Relaxed structures from a DFT study of an adlayer of N(CH3)2 on N/Ti-terminated TiN(100)

They can include metastable forms and reference structures, such as a clean host or a free molecule. Learned potentials proposed many of the starting structures, and made any amorphous part.

A slab (C12H36N54Ti48), relaxed in rev-vdW-DF2 with the first 48 atoms held:
150
Lattice="10.7848 0 0 -4.148 9.9552 0 0 0 25" pbc="T T F"
N 0.01 0 6
Ti 2.084 0.415 6
N 4.158 0.83 6
Ti 6.232 1.244 6
N 8.306 1.659 6
Ti -0.405 2.074 6
N 1.669 2.489 6
Ti 3.743 2.904 6
N 5.817 3.318 6
Ti 7.891 3.733 6
N -0.82 4.148 6
Ti 1.254 4.563 6
N 3.328 4.978 6
Ti 5.402 5.392 6
N 7.476 5.807 6
Ti -1.234 6.222 6
N 0.84 6.637 6
Ti 2.914 7.052 6
N 4.988 7.466 6
Ti 7.062 7.881 6
N -1.649 8.296 6
Ti 0.425 8.711 6
N 2.499 9.126 6
Ti 4.573 9.54 6
Ti 0.01 0 8.115
N 2.084 0.415 8.115
Ti 4.158 0.83 8.115
N 6.232 1.244 8.115
Ti 8.306 1.659 8.115
N -0.405 2.074 8.115
Ti 1.669 2.489 8.115
N 3.743 2.904 8.115
Ti 5.817 3.318 8.115
N 7.891 3.733 8.115
Ti -0.82 4.148 8.115
N 1.254 4.563 8.115
Ti 3.328 4.978 8.115
N 5.402 5.392 8.115
Ti 7.476 5.807 8.115
N -1.234 6.222 8.115
Ti 0.84 6.637 8.115
N 2.914 7.052 8.115
Ti 4.988 7.466 8.115
N 7.062 7.881 8.115
Ti -1.649 8.296 8.115
N 0.425 8.711 8.115
Ti 2.499 9.126 8.115
N 4.573 9.54 8.115
Ti 2.082 0.423 10.213
Ti 6.206 1.204 10.216
N 8.301 1.663 10.245
Ti -0.399 2.083 10.22
N 1.67 2.489 10.244
Ti 3.734 2.895 10.228
N 5.821 3.313 10.245
Ti 7.92 3.772 10.219
Ti 1.255 4.551 10.219
Ti 5.401 5.4 10.213
Ti -1.26 6.181 10.215
N 0.835 6.64 10.244
Ti 2.92 7.061 10.22
N 4.988 7.466 10.244
Ti 7.052 7.873 10.228
N -1.645 8.291 10.245
Ti 0.453 8.75 10.219
Ti 4.574 9.529 10.219
N 4.154 0.832 10.261
N -0.814 4.146 10.263
N 3.326 4.976 10.254
N 7.472 5.809 10.261
N 2.504 9.124 10.264
N -4.14 9.954 10.254
Ti 8.309 1.657 12.218
Ti 1.669 2.481 12.238
Ti 5.804 3.323 12.218
Ti 0.843 6.634 12.218
Ti 4.988 7.459 12.238
Ti -1.662 8.301 12.218
N 2.077 0.404 12.272
N 6.236 1.259 12.322
N -0.413 2.087 12.311
N 7.889 3.71 12.332
N 1.27 4.565 12.319
N 5.395 5.382 12.272
N -1.231 6.237 12.322
N 2.905 7.064 12.311
N 0.422 8.688 12.333
N 4.588 9.543 12.319
N 3.743 2.901 12.373
N 7.062 7.879 12.373
Ti 4.161 0.816 12.526
Ti 7.48 5.794 12.526
Ti 0.001 0.004 12.554
Ti -0.805 4.147 12.552
Ti 3.319 4.981 12.554
Ti 2.513 9.124 12.552
N 0.165 0.303 14.49
N 3.969 0.595 14.479
H 8.429 0.797 14.468
H 2.013 1.352 14.523
H 0.553 2.394 14.549
H 5.638 4.24 14.508
N -0.623 4.372 14.514
N 3.483 5.28 14.491
N 7.287 5.572 14.479
H 0.964 5.774 14.466
H 5.329 6.333 14.518
H -1.827 9.216 14.505
N 2.693 9.35 14.516
H 3.868 7.371 14.555
H 6.804 1.503 14.779
H 7.235 3.471 14.793
H -0.662 6.481 14.774
H -0.23 8.451 14.798
C 0.979 1.437 14.905
C 4.297 6.414 14.905
C 7.448 0.629 14.97
C 6.638 4.377 14.981
C -0.018 5.607 14.966
C -0.829 9.356 14.981
H 4.708 2.456 15.084
H -2.761 7.434 15.084
H 9.248 2.634 15.279
H 2.275 3.751 15.286
H 1.782 7.611 15.282
H 5.599 8.724 15.281
C 4.333 1.524 15.524
C 7.651 6.5 15.524
C -1.132 3.596 15.626
C 2.944 4.556 15.62
C 2.185 8.573 15.627
C 6.265 9.53 15.618
H 1.054 1.51 16.005
H 4.378 6.483 16.006
H 7.668 0.61 16.054
H 6.445 4.429 16.069
H 0.201 5.59 16.051
H -1.028 9.41 16.069
H 5.112 1.13 16.205
H 3.463 1.781 16.161
H 3.744 4.106 16.24
H 8.856 4.118 16.183
H -2.353 6.108 16.204
H 6.781 6.755 16.162
H -3.718 9.081 16.237
H 1.387 9.095 16.184
H 9.834 0.235 16.293
H 2.367 5.22 16.293
H -0.332 3.375 16.362
H 2.985 8.353 16.363

A slab (C14H42N55Ti48), relaxed in rev-vdW-DF2 with the first 48 atoms held:
159
Lattice="10.7848 0 0 -4.148 9.9552 0 0 0 25" pbc="T T F"
N 0.01 0 6
Ti 2.084 0.415 6
N 4.158 0.83 6
Ti 6.232 1.244 6
N 8.306 1.659 6
Ti -0.405 2.074 6
N 1.669 2.489 6
Ti 3.743 2.904 6
N 5.817 3.318 6
Ti 7.891 3.733 6
N -0.82 4.148 6
Ti 1.254 4.563 6
N 3.328 4.978 6
Ti 5.402 5.392 6
N 7.476 5.807 6
Ti -1.234 6.222 6
N 0.84 6.637 6
Ti 2.914 7.052 6
N 4.988 7.466 6
Ti 7.062 7.881 6
N -1.649 8.296 6
Ti 0.425 8.711 6
N 2.499 9.126 6
Ti 4.573 9.54 6
Ti 0.01 0 8.115
N 2.084 0.415 8.115
Ti 4.158 0.83 8.115
N 6.232 1.244 8.115
Ti 8.306 1.659 8.115
N -0.405 2.074 8.115
Ti 1.669 2.489 8.115
N 3.743 2.904 8.115
Ti 5.817 3.318 8.115
N 7.891 3.733 8.115
Ti -0.82 4.148 8.115
N 1.254 4.563 8.115
Ti 3.328 4.978 8.115
N 5.402 5.392 8.115
Ti 7.476 5.807 8.115
N -1.234 6.222 8.115
Ti 0.84 6.637 8.115
N 2.914 7.052 8.115
Ti 4.988 7.466 8.115
N 7.062 7.881 8.115
Ti -1.649 8.296 8.115
N 0.425 8.711 8.115
Ti 2.499 9.126 8.115
N 4.573 9.54 8.115
N 0.002 0.005 10.236
Ti 2.089 0.374 10.208
N 4.169 0.835 10.233
Ti 6.286 1.254 10.236
Ti -0.458 2.108 10.216
N 1.671 2.485 10.224
Ti 3.784 2.949 10.217
Ti 7.89 3.708 10.231
Ti 1.251 4.577 10.215
Ti 5.362 5.386 10.229
N 7.468 5.798 10.243
Ti -1.236 6.237 10.213
N 0.845 6.641 10.233
Ti 2.94 7.033 10.243
Ti 7.056 7.875 10.205
N -1.653 8.296 10.246
Ti 0.429 8.7 10.215
Ti 4.55 9.519 10.226
N 8.312 1.653 10.279
N 5.827 3.318 10.266
N -0.825 4.158 10.268
N 3.321 4.977 10.288
N 4.985 7.457 10.261
N 2.499 9.12 10.267
Ti 4.173 0.799 12.201
Ti 1.66 2.481 12.202
Ti 7.488 5.816 12.215
Ti 0.804 6.667 12.241
Ti 6.645 9.925 12.203
N 2.086 0.426 12.345
N 6.255 1.237 12.319
N -0.386 2.098 12.302
N 3.777 2.889 12.3
N 7.916 3.748 12.31
N 1.231 4.558 12.256
N 5.391 5.387 12.338
N -1.272 6.253 12.29
N 7.062 7.882 12.276
N 0.393 8.716 12.273
N 4.591 9.512 12.309
N 2.899 7.018 12.385
Ti 2.53 9.133 12.508
Ti 8.396 1.689 12.581
Ti 5.803 3.306 12.555
Ti -0.799 4.226 12.619
Ti 3.272 4.928 12.613
Ti 5.006 7.387 12.562
Ti -1.708 8.363 12.599
H 2.847 2.332 14.18
H 1.211 3.148 14.23
H 1.304 5.898 14.224
H -0.21 6.933 14.202
H 5.011 0.948 14.314
H 0.163 1.061 14.413
H 7.003 5.319 14.422
N 2.158 9.234 14.428
N 8.901 1.655 14.525
N 5.96 3.473 14.523
N 5.253 7.409 14.498
H 8.025 3.872 14.596
N 2.859 4.418 14.58
N -0.505 4.83 14.566
C 0.288 6.043 14.649
N -1.909 8.549 14.59
H 6.638 8.976 14.578
C 2.24 3.118 14.663
H 0.105 9.306 14.709
H 4.921 9.479 14.656
H 2.382 0.675 14.889
C 7.075 4.311 14.898
H -2.202 6.477 14.883
C 0.986 9.943 14.858
C 5.638 8.716 14.972
C -0.55 1.549 15.09
H 3.257 7.619 15.08
H 6.943 1.431 15.172
H 4.93 5.49 15.227
H -0.108 2.513 15.333
C -2.177 7.417 15.445
H 4.301 2.551 15.459
C 2.553 8.346 15.483
C -1.938 9.714 15.456
C 7.94 1.494 15.592
C 5.236 6.473 15.587
H 2.084 2.776 15.702
C 5.237 3.049 15.705
H 0.469 6.348 15.687
H 5.188 0.268 15.929
C -0.884 4.458 15.928
C 2.698 5.013 15.904
H 2.809 6.09 15.891
H 1.677 7.835 15.923
H 10.215 0.968 16.028
H 9.239 3.6 15.954
H 7.094 4.504 15.983
H -3.13 7.544 15.987
H -2.904 9.797 15.984
H 6.222 6.393 16.074
H 5.71 8.742 16.076
H 8.145 0.582 16.182
H -1.397 7.33 16.231
H 7.962 2.33 16.322
H 5.822 2.358 16.338
H 1.704 4.792 16.32
H 3.04 8.883 16.326
H -1.172 9.645 16.254
H 5.015 3.908 16.356
H 4.553 6.809 16.39
H -1.399 5.283 16.452
H 0 4.21 16.55
H 3.417 4.606 16.637

A slab (C14H42N55Ti48), relaxed in rev-vdW-DF2 with the first 48 atoms held:
159
Lattice="10.7848 0 0 -4.148 9.9552 0 0 0 25" pbc="T T F"
N 0.01 0 6
Ti 2.084 0.415 6
N 4.158 0.83 6
Ti 6.232 1.244 6
N 8.306 1.659 6
Ti -0.405 2.074 6
N 1.669 2.489 6
Ti 3.743 2.904 6
N 5.817 3.318 6
Ti 7.891 3.733 6
N -0.82 4.148 6
Ti 1.254 4.563 6
N 3.328 4.978 6
Ti 5.402 5.392 6
N 7.476 5.807 6
Ti -1.234 6.222 6
N 0.84 6.637 6
Ti 2.914 7.052 6
N 4.988 7.466 6
Ti 7.062 7.881 6
N -1.649 8.296 6
Ti 0.425 8.711 6
N 2.499 9.126 6
Ti 4.573 9.54 6
Ti 0.01 0 8.115
N 2.084 0.415 8.115
Ti 4.158 0.83 8.115
N 6.232 1.244 8.115
Ti 8.306 1.659 8.115
N -0.405 2.074 8.115
Ti 1.669 2.489 8.115
N 3.743 2.904 8.115
Ti 5.817 3.318 8.115
N 7.891 3.733 8.115
Ti -0.82 4.148 8.115
N 1.254 4.563 8.115
Ti 3.328 4.978 8.115
N 5.402 5.392 8.115
Ti 7.476 5.807 8.115
N -1.234 6.222 8.115
Ti 0.84 6.637 8.115
N 2.914 7.052 8.115
Ti 4.988 7.466 8.115
N 7.062 7.881 8.115
Ti -1.649 8.296 8.115
N 0.425 8.711 8.115
Ti 2.499 9.126 8.115
N 4.573 9.54 8.115
Ti 2.066 0.452 10.245
Ti 6.208 1.231 10.216
N 8.306 1.669 10.237
Ti -0.356 2.05 10.211
Ti 3.737 2.873 10.239
Ti 7.858 3.767 10.219
N -0.826 4.142 10.223
Ti 1.253 4.547 10.214
N 3.333 4.978 10.24
Ti 5.435 5.364 10.22
Ti -1.229 6.22 10.228
Ti 2.878 7.093 10.217
N 4.985 7.458 10.232
Ti 7.065 7.89 10.208
N -1.638 8.305 10.25
Ti 0.465 8.722 10.228
Ti 4.57 9.538 10.21
N -4.137 9.952 10.244
N 4.15 0.823 10.265
N 1.674 2.49 10.289
N 5.809 3.31 10.267
N 7.481 5.816 10.263
N 0.84 6.636 10.267
N 2.506 9.136 10.254
Ti 8.313 1.653 12.195
Ti -0.834 4.182 12.228
Ti 3.321 4.955 12.223
Ti 4.998 7.479 12.205
Ti -1.649 8.269 12.227
N 2.036 0.415 12.325
N 6.261 1.236 12.326
N -0.424 2.045 12.287
N 7.887 3.738 12.306
N 1.256 4.553 12.254
N 5.388 5.398 12.303
N 2.942 7.082 12.3
N 7.069 7.902 12.292
N 0.462 8.688 12.278
N 4.581 9.546 12.302
Ti 4.156 0.806 12.441
N 3.723 2.909 12.394
N -1.223 6.235 12.378
Ti 7.482 5.822 12.535
Ti 0.9 6.646 12.53
Ti 1.555 2.509 12.643
Ti 5.803 3.324 12.564
Ti -4.134 9.923 12.614
Ti 2.538 9.186 12.67
H -1.111 3.176 14.023
H -0.171 4.758 14.178
H 3.356 5.873 14.174
N 3.959 0.333 14.31
H 5.805 7.59 14.405
H -1.174 8.385 14.411
H 7.654 2.048 14.47
N 5.961 3.29 14.539
H 2.311 4.429 14.516
N 7.262 6.066 14.496
N 1.297 6.284 14.509
N 0.907 2.983 14.634
C -0.319 3.724 14.58
H 5.168 5.909 14.556
H 3.772 7.503 14.601
N 2.682 9.283 14.642
N 6.522 9.861 14.577
H 8.713 0.627 14.669
H 3.459 2.296 14.73
C 2.485 5.494 14.749
H 0.586 8.413 14.679
H 7.99 3.764 14.768
C 5.969 6.588 14.863
C -0.325 8.987 14.852
H 2.158 1.107 14.955
C 7.294 2.954 14.983
C 3.235 1.285 15.075
H -2.883 8.374 15.06
C 9.653 0.693 15.235
H 5.838 1.081 15.262
C 3.445 8.256 15.31
H 9.94 1.739 15.358
H 4.17 4.014 15.377
H -1.71 5.513 15.358
C -3.472 9.15 15.55
H -0.777 3.87 15.569
C 6.36 0.223 15.682
C 5.166 3.688 15.679
C 8.101 5.891 15.655
H -0.396 6.835 15.652
H 2.822 5.552 15.8
C 0.609 6.442 15.782
H 4.334 8.665 15.816
H -0.56 9.014 15.933
C 1.294 2.859 16.05
H 5.866 6.749 15.951
H 7.332 2.728 16.064
H 2.849 7.759 16.095
H -2.789 9.802 16.123
H 9.444 0.306 16.25
H 3.481 1.219 16.157
H 2.353 3.079 16.234
H 5.633 4.513 16.247
H -2.523 6.837 16.212
H 7.204 0.559 16.312
H 0.521 5.485 16.325
H 6.661 8.664 16.301
H 5.048 2.849 16.397
H 7.671 5.181 16.39
H 1.524 9.646 16.37
H 1.087 1.86 16.472
H 1.148 7.129 16.465
H 0.731 3.573 16.672

A slab (C14H42N55Ti48), relaxed in rev-vdW-DF2 with the first 48 atoms held:
159
Lattice="10.7848 0 0 -4.148 9.9552 0 0 0 25" pbc="T T F"
N 0.01 0 6
Ti 2.084 0.415 6
N 4.158 0.83 6
Ti 6.232 1.244 6
N 8.306 1.659 6
Ti -0.405 2.074 6
N 1.669 2.489 6
Ti 3.743 2.904 6
N 5.817 3.318 6
Ti 7.891 3.733 6
N -0.82 4.148 6
Ti 1.254 4.563 6
N 3.328 4.978 6
Ti 5.402 5.392 6
N 7.476 5.807 6
Ti -1.234 6.222 6
N 0.84 6.637 6
Ti 2.914 7.052 6
N 4.988 7.466 6
Ti 7.062 7.881 6
N -1.649 8.296 6
Ti 0.425 8.711 6
N 2.499 9.126 6
Ti 4.573 9.54 6
Ti 0.01 0 8.115
N 2.084 0.415 8.115
Ti 4.158 0.83 8.115
N 6.232 1.244 8.115
Ti 8.306 1.659 8.115
N -0.405 2.074 8.115
Ti 1.669 2.489 8.115
N 3.743 2.904 8.115
Ti 5.817 3.318 8.115
N 7.891 3.733 8.115
Ti -0.82 4.148 8.115
N 1.254 4.563 8.115
Ti 3.328 4.978 8.115
N 5.402 5.392 8.115
Ti 7.476 5.807 8.115
N -1.234 6.222 8.115
Ti 0.84 6.637 8.115
N 2.914 7.052 8.115
Ti 4.988 7.466 8.115
N 7.062 7.881 8.115
Ti -1.649 8.296 8.115
N 0.425 8.711 8.115
Ti 2.499 9.126 8.115
N 4.573 9.54 8.115
N 0.013 -0.001 10.24
Ti 2.072 0.457 10.241
Ti 6.205 1.235 10.215
N 8.305 1.671 10.24
Ti -0.356 2.06 10.21
Ti 3.742 2.878 10.245
Ti 7.848 3.768 10.225
N -0.828 4.143 10.219
Ti 1.257 4.547 10.216
N 3.337 4.977 10.242
Ti 5.44 5.362 10.229
Ti -1.236 6.217 10.233
Ti 2.878 7.083 10.211
N 4.988 7.457 10.227
Ti 7.071 7.885 10.209
N -1.636 8.305 10.248
Ti 0.467 8.716 10.229
Ti 4.568 9.541 10.196
N 4.153 0.823 10.265
N 1.675 2.492 10.287
N 5.808 3.311 10.274
N 7.479 5.815 10.268
N 0.84 6.634 10.272
N 2.505 9.134 10.253
Ti 8.313 1.649 12.197
Ti -0.845 4.19 12.226
Ti 3.339 4.957 12.239
Ti 4.993 7.49 12.191
Ti -1.645 8.266 12.223
N 2.042 0.419 12.293
N 6.262 1.225 12.331
N -0.429 2.062 12.291
N 7.872 3.73 12.317
N 1.254 4.552 12.252
N 2.943 7.076 12.275
N 7.067 7.904 12.305
N 0.47 8.682 12.285
N 4.582 9.546 12.269
Ti 4.16 0.804 12.437
N 3.732 2.905 12.393
N 5.398 5.412 12.364
N -1.231 6.24 12.372
Ti 0.927 6.643 12.54
Ti 5.805 3.301 12.611
Ti 7.442 5.829 12.582
Ti 2.55 9.162 12.623
Ti 6.648 9.924 12.55
Ti 1.532 2.524 12.682
H -1.193 3.341 14.047
H -0.131 4.855 14.124
H 3.494 5.937 14.153
N 3.9 0.336 14.316
H 2.454 4.434 14.314
H 4.445 7.725 14.423
N 1.419 6.271 14.541
H -1.236 8.41 14.461
N 6.477 9.892 14.501
H 8.658 0.608 14.649
H 7.686 2.093 14.573
H 3.068 2.2 14.632
N 0.845 3.054 14.63
N 5.887 3.177 14.578
C -0.339 3.854 14.562
N 7.416 5.976 14.562
H 0.548 8.4 14.645
N 2.841 9.124 14.587
H 1.913 0.851 14.709
C 2.622 5.474 14.665
H 5.366 5.597 14.838
H -1.321 6.211 14.841
H -3.177 8.218 14.927
C -0.348 8.981 14.857
C 2.941 1.166 14.955
H 9.902 1.84 15.017
H 7.848 3.82 14.969
C 9.639 0.79 15.116
C 7.216 2.935 15.099
C 3.803 8.22 15.17
H 5.762 0.712 15.302
H 3.973 3.592 15.335
C 6.236 5.947 15.396
C -2.232 6.137 15.433
H -0.767 4.072 15.547
C -3.64 9.053 15.455
C 4.943 3.226 15.671
H 2.96 5.374 15.711
C 2.297 9.908 15.684
H 6.019 6.932 15.837
H 3.328 7.43 15.769
C 0.911 6.449 15.901
H -0.033 6.983 15.947
H 4.483 8.749 15.856
C 1.171 2.823 16.043
H -0.529 9.012 15.951
H -2.866 9.576 16.05
H 3.059 1.136 16.055
H 4.806 2.234 16.135
H -2.142 5.287 16.144
H -2.308 7.032 16.082
H 9.531 0.586 16.197
H 7.198 2.658 16.168
H 6.433 8.65 16.197
H 7.255 0.429 16.266
H 2.203 3.106 16.302
H 6.404 5.275 16.257
H 1.03 1.775 16.354
H 0.762 5.479 16.409
H 1.748 9.266 16.401
H 5.281 3.892 16.484
H 1.628 7.014 16.529
H 0.519 3.422 16.697

A slab (C14H42N55Ti48), relaxed in rev-vdW-DF2 with the first 48 atoms held:
159
Lattice="10.7848 0 0 -4.148 9.9552 0 0 0 25" pbc="T T F"
N 0.01 0 6
Ti 2.084 0.415 6
N 4.158 0.83 6
Ti 6.232 1.244 6
N 8.306 1.659 6
Ti -0.405 2.074 6
N 1.669 2.489 6
Ti 3.743 2.904 6
N 5.817 3.318 6
Ti 7.891 3.733 6
N -0.82 4.148 6
Ti 1.254 4.563 6
N 3.328 4.978 6
Ti 5.402 5.392 6
N 7.476 5.807 6
Ti -1.234 6.222 6
N 0.84 6.637 6
Ti 2.914 7.052 6
N 4.988 7.466 6
Ti 7.062 7.881 6
N -1.649 8.296 6
Ti 0.425 8.711 6
N 2.499 9.126 6
Ti 4.573 9.54 6
Ti 0.01 0 8.115
N 2.084 0.415 8.115
Ti 4.158 0.83 8.115
N 6.232 1.244 8.115
Ti 8.306 1.659 8.115
N -0.405 2.074 8.115
Ti 1.669 2.489 8.115
N 3.743 2.904 8.115
Ti 5.817 3.318 8.115
N 7.891 3.733 8.115
Ti -0.82 4.148 8.115
N 1.254 4.563 8.115
Ti 3.328 4.978 8.115
N 5.402 5.392 8.115
Ti 7.476 5.807 8.115
N -1.234 6.222 8.115
Ti 0.84 6.637 8.115
N 2.914 7.052 8.115
Ti 4.988 7.466 8.115
N 7.062 7.881 8.115
Ti -1.649 8.296 8.115
N 0.425 8.711 8.115
Ti 2.499 9.126 8.115
N 4.573 9.54 8.115
Ti 2.083 0.453 10.237
Ti 6.192 1.233 10.225
N 8.3 1.669 10.232
Ti -0.357 2.061 10.198
Ti 3.742 2.865 10.249
Ti 7.855 3.768 10.215
N -0.824 4.144 10.22
Ti 1.259 4.549 10.216
N 3.334 4.975 10.242
Ti 5.429 5.359 10.223
Ti -1.219 6.217 10.227
Ti 2.872 7.088 10.222
N 4.982 7.455 10.231
Ti 7.065 7.878 10.194
N -1.638 8.303 10.248
Ti 0.461 8.729 10.241
Ti 4.56 9.536 10.198
N -4.136 9.953 10.229
N 4.151 0.824 10.286
N 1.677 2.489 10.289
N 5.807 3.308 10.275
N 7.482 5.813 10.259
N 0.84 6.639 10.274
N 2.499 9.136 10.262
Ti 8.31 1.659 12.185
Ti -0.827 4.173 12.225
Ti 3.324 4.95 12.23
Ti 5.003 7.473 12.202
Ti -1.654 8.273 12.218
N 2.043 0.407 12.322
N -0.431 2.057 12.251
N 7.892 3.739 12.302
N 1.261 4.551 12.254
N 5.391 5.398 12.318
N 2.94 7.073 12.308
N 7.067 7.897 12.252
N 0.444 8.693 12.314
N 4.581 9.548 12.274
N 6.259 1.24 12.35
N 3.722 2.898 12.438
N -1.217 6.233 12.378
Ti 4.131 0.813 12.547
Ti 7.484 5.826 12.515
Ti 6.627 9.941 12.489
Ti 1.572 2.49 12.614
Ti 5.818 3.325 12.594
Ti 0.898 6.64 12.564
Ti 2.549 9.173 12.632
H -1.079 3.127 14.009
H -0.093 4.688 14.155
H 3.362 5.784 14.171
H 5.945 7.775 14.372
N 6.531 9.905 14.427
N 3.984 0.401 14.452
H 7.803 2.168 14.465
H 2.292 4.363 14.549
N 1.311 6.247 14.536
N 7.311 6.153 14.462
H -0.918 8.359 14.471
N 0.936 2.882 14.62
N 6.053 3.342 14.568
C -0.272 3.659 14.559
H 5.219 6.143 14.6
H 3.768 7.384 14.619
N 2.788 9.219 14.595
H 8.74 0.574 14.724
H -2.809 8.433 14.686
H 8.06 3.879 14.835
C 2.486 5.429 14.759
C 6.074 6.779 14.853
H 0.78 8.528 14.862
H 3.497 2.338 15.026
C 7.392 3.035 15.007
C -0.188 9.023 14.984
H 6.117 1.11 15.117
H 1.84 0.095 15.191
C 9.704 0.603 15.243
H -1.614 5.625 15.216
C -3.152 9.36 15.166
C 3.479 8.173 15.3
H 4.318 4.19 15.41
C 3.78 1.385 15.476
H 9.954 1.644 15.485
H -0.724 3.834 15.546
C 6.553 0.235 15.589
C 8.223 6.03 15.567
C 5.34 3.928 15.683
H 2.842 5.506 15.803
C 0.658 6.389 15.831
H -0.301 6.889 15.756
H 4.378 8.551 15.808
H 6.021 6.981 15.939
C 1.264 2.69 16.041
H 4.669 1.553 16.098
H 7.427 2.766 16.081
H 5.84 4.826 16.073
H -2.359 7.003 16.058
H 2.844 7.741 16.095
H -0.479 9.019 16.051
H 9.587 0.087 16.216
H 7.417 0.533 16.212
H 3.006 1.057 16.181
H -3.44 9.107 16.207
H 1.288 1.635 16.339
H 2.226 3.142 16.332
H 0.49 5.411 16.318
H 1.678 9.754 16.302
H 7.845 5.361 16.369
H 5.292 3.227 16.54
H 1.279 6.972 16.541
H 0.505 3.164 16.685

A slab (C16H48N56Ti48), relaxed in rev-vdW-DF2 with the first 48 atoms held:
168
Lattice="10.7848 0 0 -4.148 9.9552 0 0 0 25" pbc="T T F"
N 0.01 0 6
Ti 2.084 0.415 6
N 4.158 0.83 6
Ti 6.232 1.244 6
N 8.306 1.659 6
Ti -0.405 2.074 6
N 1.669 2.489 6
Ti 3.743 2.904 6
N 5.817 3.318 6
Ti 7.891 3.733 6
N -0.82 4.148 6
Ti 1.254 4.563 6
N 3.328 4.978 6
Ti 5.402 5.392 6
N 7.476 5.807 6
Ti -1.234 6.222 6
N 0.84 6.637 6
Ti 2.914 7.052 6
N 4.988 7.466 6
Ti 7.062 7.881 6
N -1.649 8.296 6
Ti 0.425 8.711 6
N 2.499 9.126 6
Ti 4.573 9.54 6
Ti 0.01 0 8.115
N 2.084 0.415 8.115
Ti 4.158 0.83 8.115
N 6.232 1.244 8.115
Ti 8.306 1.659 8.115
N -0.405 2.074 8.115
Ti 1.669 2.489 8.115
N 3.743 2.904 8.115
Ti 5.817 3.318 8.115
N 7.891 3.733 8.115
Ti -0.82 4.148 8.115
N 1.254 4.563 8.115
Ti 3.328 4.978 8.115
N 5.402 5.392 8.115
Ti 7.476 5.807 8.115
N -1.234 6.222 8.115
Ti 0.84 6.637 8.115
N 2.914 7.052 8.115
Ti 4.988 7.466 8.115
N 7.062 7.881 8.115
Ti -1.649 8.296 8.115
N 0.425 8.711 8.115
Ti 2.499 9.126 8.115
N 4.573 9.54 8.115
N 0.011 0.001 10.202
Ti 2.147 0.374 10.186
Ti -0.45 2.115 10.191
N 1.668 2.493 10.199
Ti 3.794 2.855 10.192
Ti 1.205 4.601 10.206
N 3.326 4.976 10.214
Ti 5.446 5.351 10.189
Ti 2.87 7.084 10.201
N 4.985 7.469 10.208
Ti 7.109 7.833 10.185
Ti 4.523 9.571 10.203
N 4.173 0.818 10.266
Ti 6.22 1.247 10.268
N 8.294 1.676 10.273
N 5.828 3.301 10.291
Ti 7.89 3.751 10.269
N -0.832 4.164 10.288
N 7.487 5.792 10.288
Ti -1.235 6.222 10.272
N 0.828 6.657 10.283
N -1.635 8.279 10.287
Ti 0.429 8.734 10.28
N 2.488 9.14 10.29
Ti 1.664 2.492 12.138
Ti 0.02 0.013 12.155
N 2.09 0.415 12.23
N 3.711 2.866 12.244
Ti 3.341 4.979 12.181
N 5.385 5.381 12.219
Ti 4.991 7.486 12.168
N 7.04 7.873 12.203
N -0.352 2.075 12.291
N 1.278 4.55 12.315
N 2.959 7.046 12.294
N 4.606 9.529 12.303
N 6.201 1.26 12.41
N 7.865 3.769 12.411
N -1.255 6.239 12.408
N 0.398 8.762 12.416
Ti 8.424 1.699 12.494
Ti 0.958 6.678 12.534
Ti 5.72 3.226 12.609
Ti -0.726 4.204 12.629
Ti 7.342 5.732 12.648
Ti -1.744 8.232 12.57
Ti 2.587 9.181 12.601
Ti 4.008 0.789 12.793
H 1.324 0.57 14.12
H 2.348 2.779 14.083
H 3.15 4.287 14.117
H 4.536 5.429 14.113
H 6.276 7.963 14.089
H 6.492 9.505 14.153
H 4.781 7.002 14.254
N 8.72 1.738 14.4
N 1.254 6.732 14.449
N -2.391 8.529 14.496
N 5.093 3.484 14.559
N -0.507 4.251 14.595
C 4.142 4.534 14.584
N 6.665 5.998 14.615
C 5.826 7.151 14.641
N 2.834 9.214 14.559
C -3.255 9.645 14.581
H 6.685 1.488 14.675
H 8.268 4.667 14.744
H -0.776 6.444 14.703
H 0.808 9.551 14.71
N 3.375 1.041 14.765
H -0.052 1.817 14.754
H 7.245 3.132 14.845
H -0.27 8.106 14.849
H 3.275 6.76 14.86
H 4.876 9.242 14.913
C 2.502 2.159 14.974
H 1.534 4.278 14.962
C 7.505 2.092 15.052
C 0.019 7.078 15.082
C 9.814 1.639 15.302
H 1.531 1.855 15.368
C -1.663 4.509 15.391
C 2.333 6.601 15.373
C 1.678 9.466 15.352
C 0.599 4.221 15.503
C 3.943 9.183 15.462
H 3.86 4.803 15.605
H -3.492 9.888 15.621
H 2.877 2.858 15.734
H -2.34 6.792 15.66
H 5.641 7.499 15.664
H 9.858 0.671 15.813
H 5.121 1.823 15.836
C -2.414 7.859 15.787
C 5.176 2.901 15.892
H 2.354 5.628 15.876
H 5.941 0.424 15.951
H -1.517 5.388 16.04
C 6.566 5.463 15.973
C 3.336 0.432 16.098
H 7.578 1.951 16.144
H 9.751 2.354 16.129
H 0.591 3.327 16.15
H 8.882 3.709 16.107
H 7.03 4.495 16.1
H 3.94 8.28 16.098
H 1.475 8.692 16.105
H 8.036 0.063 16.178
H 0.539 5.063 16.21
H 0.071 6.968 16.179
H 2.27 7.31 16.207
H -0.356 9.408 16.164
H 5.52 5.374 16.297
H -3.357 8.065 16.314
H 2.296 0.333 16.45
H 4.354 3.247 16.536
H 6.077 3.154 16.457
H -1.623 8.178 16.479
H 7.035 6.139 16.712
H 3.819 1.078 16.856
